Relaxed crystal structures

KLiO (Cmce), relaxed in r2SCAN:
{"group": "Cmce", "cell": {"a": 8.583, "b": 6.358, "c": 6.391}, "sites": [["K", "8d", 0.3228, 0, 0], ["Li", "8f", 0, 0.1251, 0.1262], ["O", "8f", 0, 0.1698, 0.8333]]}

Li3BiO3 (R-3), relaxed in r2SCAN:
{"group": "R-3", "cell": {"a": 8.531, "c": 8.637}, "sites": [["Bi", "6c", 0, 0, 0.2834], ["Li", "18f", 0.2566, 0.2375, 0.0718], ["O", "18f", 0.1879, 0.9717, 0.1501]]}

Li2HgO2 (R-3), relaxed in r2SCAN:
{"group": "R-3", "cell": {"a": 8.947, "c": 8.624}, "sites": [["Hg", "9e", 0.5, 0, 0], ["Li", "18f", 0.2246, 0.1835, 0.0914], ["O", "18f", 0.2022, 0.9664, 0.1368]]}

NaLiO (C2/m), relaxed in r2SCAN:
{"group": "C2/m", "cell": {"a": 6.187, "b": 11.24, "c": 6.211, "beta": 110.58}, "sites": [["Li", "4i", 0.095, 0, 0.8701], ["Li", "8j", 0.1109, 0.1769, 0.385], ["Na", "4i", 0.3494, 0, 0.6086], ["Na", "8j", 0.367, 0.1629, 0.1241], ["O", "4i", 0.2219, 0, 0.2239], ["O", "8j", 0.228, 0.1713, 0.7215]]}

Li6Zn5O8 (F222), relaxed in r2SCAN:
{"group": "F222", "cell": {"a": 9.268, "b": 9.289, "c": 8.981}, "sites": [["Li", "4a", 0, 0, 0], ["Li", "4c", 0.25, 0.25, 0.25], ["Li", "8f", 0, 0.2529, 0], ["Li", "8j", 0.0118, 0.25, 0.25], ["Zn", "8e", 0.2591, 0, 0], ["Zn", "8g", 0, 0, 0.2655], ["Zn", "4d", 0.25, 0.25, 0.75], ["O", "16k", 0.1165, 0.1204, 0.1256], ["O", "16k", 0.1203, 0.1333, 0.6247]]}

NaLiO (P-43m), relaxed in r2SCAN:
{"group": "P-43m", "cell": {"a": 5.078}, "sites": [["Li", "1a", 0, 0, 0], ["Li", "3d", 0.5, 0, 0], ["Na", "1b", 0.5, 0.5, 0.5], ["Na", "3c", 0, 0.5, 0.5], ["O", "4e", 0.2309, 0.2309, 0.2309]]}

NaLiO (R-3), relaxed in r2SCAN:
{"group": "R-3", "cell": {"a": 8.851, "c": 8.803}, "sites": [["Na", "18f", 0.2128, -0.0011, 0.6541], ["Li", "18f", 0.2056, 0.1626, 0.0867], ["O", "18f", 0.1971, 0.9541, 0.14]]}

NaLiO (C2/m), relaxed in r2SCAN:
{"group": "C2/m", "cell": {"a": 15.717, "b": 3.612, "c": 7.172, "beta": 103.27}, "sites": [["Li", "4i", 0.0779, 0, 0.0392], ["Li", "4i", 0.2424, 0, 0.1241], ["Li", "4i", 0.2515, 0, 0.6243], ["Na", "4i", 0.0933, 0.5, 0.8058], ["Na", "4i", 0.0896, 0, 0.5445], ["Na", "4i", 0.0877, 0.5, 0.2846], ["O", "4i", -0.0016, 0, 0.2229], ["O", "4i", 0.1785, 0.5, 0.0929], ["O", "4i", 0.1812, 0.5, 0.5888]]}

Li3SbO3 (R-3), relaxed in r2SCAN:
{"group": "R-3", "cell": {"a": 8.52, "c": 8.645}, "sites": [["Sb", "6c", 0, 0, 0.2696], ["Li", "18f", 0.2605, 0.2436, 0.0705], ["O", "18f", 0.183, 0.9755, 0.1503]]}

Li6Zn5O8 (P1), relaxed in r2SCAN:
{"group": "P1", "cell": {"a": 5.601, "b": 5.596, "c": 6.539, "alpha": 89.18, "beta": 106.64, "gamma": 79.65}, "sites": [["Li", "1a", 0.5, 0.75, 0.875], ["Li", "1a", -0.0364, 0.5241, 0.7187], ["Li", "1a", -0.0006, 0.4721, 0.2333], ["Li", "1a", 0.7421, 0.3647, 0.9165], ["Li", "1a", 0.2257, 0.1243, 0.7852], ["Li", "1a", 0.245, 0.6115, 0.5572], ["Zn", "1a", -0.0108, -0.0647, -0.0143], ["Zn", "1a", 0.5149, 0.2082, 0.585], ["Zn", "1a", -0.0144, 0.0184, 0.4438], ["Zn", "1a", 0.5251, 0.7096, 0.3456], ["Zn", "1a", 0.4556, 0.2582, 0.1161], ["O", "1a", 0.1365, 0.7787, 0.2738], ["O", "1a", 0.6286, 0.5297, 0.1266], ["O", "1a", 0.094, 0.2785, -0.0068], ["O", "1a", 0.6064, 0.0652, 0.8865], ["O", "1a", 0.1176, 0.8206, 0.7432], ["O", "1a", 0.6034, 0.5389, 0.6378], ["O", "1a", 0.1354, 0.3068, 0.5225], ["O", "1a", 0.6216, 0.0325, 0.3689]]}

Li6Zn5O8 (P1), relaxed in r2SCAN:
{"group": "P1", "cell": {"a": 5.645, "b": 5.663, "c": 6.475, "alpha": 89.58, "beta": 107.02, "gamma": 80.48}, "sites": [["Li", "1a", 0.5, 0.75, 0.875], ["Li", "1a", 0.0004, 0.4964, 0.7685], ["Li", "1a", -0.0329, 0.5169, 0.2567], ["Li", "1a", 0.7214, 0.3447, 0.937], ["Li", "1a", 0.239, 0.1243, 0.8179], ["Li", "1a", 0.2577, 0.6302, 0.5669], ["Zn", "1a", 0.6941, 0.3985, 0.4458], ["Zn", "1a", 0.2228, 0.1226, 0.3311], ["Zn", "1a", 0.7324, 0.9314, 0.203], ["Zn", "1a", 0.2535, 0.6403, 0.095], ["Zn", "1a", 0.7722, 0.9098, 0.6996], ["O", "1a", 0.1006, 0.8142, 0.2972], ["O", "1a", 0.6192, 0.5898, 0.1629], ["O", "1a", 0.1016, 0.3394, 0.0541], ["O", "1a", 0.6038, 0.0512, 0.9062], ["O", "1a", 0.1381, 0.7939, 0.797], ["O", "1a", 0.6372, 0.5839, 0.6815], ["O", "1a", 0.0798, 0.3368, 0.5291], ["O", "1a", 0.5958, 0.0838, 0.4187]]}
